Relaxed surfaces of CsHf2N3 (P-3m1)

Miller indices refer to the conventional cell with roughly a = 3.3 Å, c = 9.8 Å. A slab's termination, or an adsorbate's site, needn't be the most stable one. Unless it was free, the lattice is the bulk crystal's, which may come from another functional.

A (0001) slab (2 Cs, 4 Hf and 6 N atoms), relaxed in r2SCAN with the first 5 atoms held:
12
Lattice="3.3048 0 0 -1.6524 2.8621 0 0 0 33.2558" pbc="T T F"
N 0 1.908 12.894
Cs 0 0 15.383
N 1.652 0.954 17.872
Hf 0 1.908 18.812
N 0 0 20.225
N 1.652 0.954 8.319
Hf 0 1.908 9.059
N 0 0 10.605
Hf 1.652 0.954 11.905
Hf 1.652 0.954 21.602
N 0 1.908 22.595
Cs 0 0 24.865
